Relaxed surfaces of CsGaTe2 (I4/mcm)

Miller indices refer to the conventional cell with roughly a = 9.2 Å, c = 6.8 Å. A slab's termination, or an adsorbate's site, needn't be the most stable one. Unless it was free, the lattice is the bulk crystal's, which may come from another functional.

A (112) slab (8 Cs, 8 Ga and 16 Te atoms), relaxed in r2SCAN+rVV10 with the first 12 atoms held:
32
Lattice="7.3183 0 0 0 12.7713 0 0 0 28.858" pbc="T T F"
Te 4.506 9.578 12.273
Ga 1.913 3.193 12.869
Ga 1.913 9.578 12.869
Te 6.638 3.193 13.466
Cs 4.699 0 14.429
Cs 4.699 6.386 14.429
Te 1.039 7.607 14.429
Te 1.039 11.55 14.429
Te 2.759 3.193 15.392
Ga 0.166 3.193 15.989
Ga 0.166 9.578 15.989
Te 4.891 9.578 16.585
Cs 1.064 0.012 7.73
Te 4.576 11.252 8.049
Te 5.942 3.088 8.771
Ga 3.506 10.197 9.978
Ga 4.001 3.118 10.262
Te 1.018 9.685 10.366
Cs 6.567 6.32 10.711
Cs 6.41 0.071 11.126
Te 2.715 1.152 11.349
Te 2.83 5.148 11.337
Te 6.567 1.238 17.521
Te 6.682 5.234 17.509
Cs 2.987 6.314 17.732
Cs 2.83 0.065 18.147
Te 1.061 9.472 18.492
Ga 5.396 3.267 18.596
Ga 5.891 8.96 18.88
Te 3.455 3.297 20.087
Te 4.821 7.905 20.809
Cs 1.014 6.374 21.128

A (001) slab (6 Cs, 6 Ga and 12 Te atoms), relaxed in r2SCAN+rVV10:
24
Lattice="9.0307 0 0 0 9.0307 0 0 0 27.1054" pbc="T T F"
Te 0.62 3.601 7.925
Te 3.895 8.117 7.925
Cs 4.312 4.352 9.013
Cs 0.204 8.868 9.013
Ga 0.205 4.134 10.256
Ga 4.311 8.649 10.256
Te 3.149 1.357 11.778
Te 7.538 3.032 11.845
Te 1.366 5.872 11.778
Te 6.008 7.547 11.845
Cs 0.055 0 13.553
Ga 4.616 0 13.553
Cs 4.46 4.515 13.553
Ga 8.93 4.515 13.553
Te 6.008 1.483 15.26
Te 1.366 3.158 15.327
Te 7.538 5.999 15.26
Te 3.149 7.674 15.327
Ga 4.311 0.381 16.849
Ga 0.205 4.897 16.849
Cs 0.204 0.163 18.092
Cs 4.312 4.678 18.092
Te 3.895 0.914 19.18
Te 0.62 5.429 19.18
